Relaxed surfaces of SiS3Te3Cd3Li2 (P1)

Miller indices refer to the conventional cell with roughly a = 7.6 Å, b = 7.6 Å, c = 7.6 Å, alpha = 60.0°, beta = 60.0°, gamma = 60.0°. A slab's termination, or an adsorbate's site, needn't be the most stable one. Unless it was free, the lattice is the bulk crystal's, which may come from another functional.

A (010) slab (6 Cd, 4 Li, 6 S, 2 Si and 6 Te atoms), relaxed in r2SCAN with the first 11 atoms held:
24
Lattice="7.6247 0 0 3.6869 6.7335 0 0 0 24.5894" pbc="T T F"
Te 7.279 4.837 9.694
S 3.666 2.395 10.397
Te 7.544 0.123 11.154
Cd 4.727 0.161 11.269
Li 4.923 4.269 11.3
Te 9.362 3.937 13.29
Cd 1.105 1.201 13.47
S 3.569 0.209 13.642
S 5.606 3.882 13.629
Si 7.319 4.901 14.39
Li 5.059 1.779 14.756
Te 5.744 1.52 7.135
S 1.989 1.491 7.446
S 3.744 4.43 7.464
Li 5.498 5.933 7.999
Cd 9.381 5.69 8.131
Si 3.675 2.453 8.268
Cd 7.801 2.093 9.125
Cd 3.789 4.554 15.334
Te 7.252 0.529 15.875
S 7.34 4.8 16.501
Cd 8.827 2.693 16.67
Li 4.655 0.144 17.041
Te 3.791 2.723 17.442

A (001) slab (6 Cd, 4 Li, 6 S, 2 Si and 6 Te atoms), relaxed in r2SCAN with the first 10 atoms held:
24
Lattice="7.4456 0 0 -3.5741 6.629 0 0 0 24.8582" pbc="T T F"
Te 0.286 4.196 10.423
Cd 2.586 0.074 11.138
Cd 6.014 2.069 11.088
Te 3.715 6.199 11.323
S 5.31 2.842 13.535
S 1.778 2.832 13.646
Li 2.116 5.237 13.552
S -0.013 6.466 13.561
Li -2.143 5.27 13.708
Si 3.528 1.845 14.282
S -0.08 2.246 7.221
S 1.676 5.259 7.165
S -1.817 5.283 7.353
Li 5.426 0.975 7.536
Li 1.858 1.005 7.56
Si -0.053 4.228 7.879
Cd 3.563 4.748 8.783
Te 3.729 1.985 9.482
Cd -0.261 2.313 15.182
Te 3.689 6.164 15.798
Cd -1.136 6.009 16.643
Te 3.902 1.731 16.824
Cd 2.324 4.037 16.883
Te -0.227 3.655 17.692

A (110) slab (6 Cd, 4 Li, 6 S, 2 Si and 6 Te atoms), relaxed in r2SCAN with the first 9 atoms held:
24
Lattice="7.4456 0 0 -0.0213 7.6247 0 0 0 25.3541" pbc="T T F"
S 1.881 3.595 10.723
S 5.413 3.681 10.653
Cd 1.177 1.129 11.437
Te 3.427 7.288 12.251
Li 1.888 5.086 12.648
Li 5.075 4.937 12.706
Te 6.905 1.756 13.575
S 7.204 5.626 13.725
Te 3.475 3.616 14.743
Li 2.079 0.358 7.762
Te 3.658 5.684 7.875
S 3.695 2.03 8.171
Te 7.319 0.003 9.232
Si 3.657 3.731 9.415
Cd 4.54 0.134 9.669
Cd 7.379 4.989 9.833
Cd 3.537 0.784 14.866
Si 7.247 7.343 14.967
Cd 0.724 3.686 15.4
S 1.481 7.451 16.228
S 5.498 7.345 16.271
Cd 5.221 4.747 16.557
Li 7.236 1.014 17.56
Te 7.252 3.705 18.005
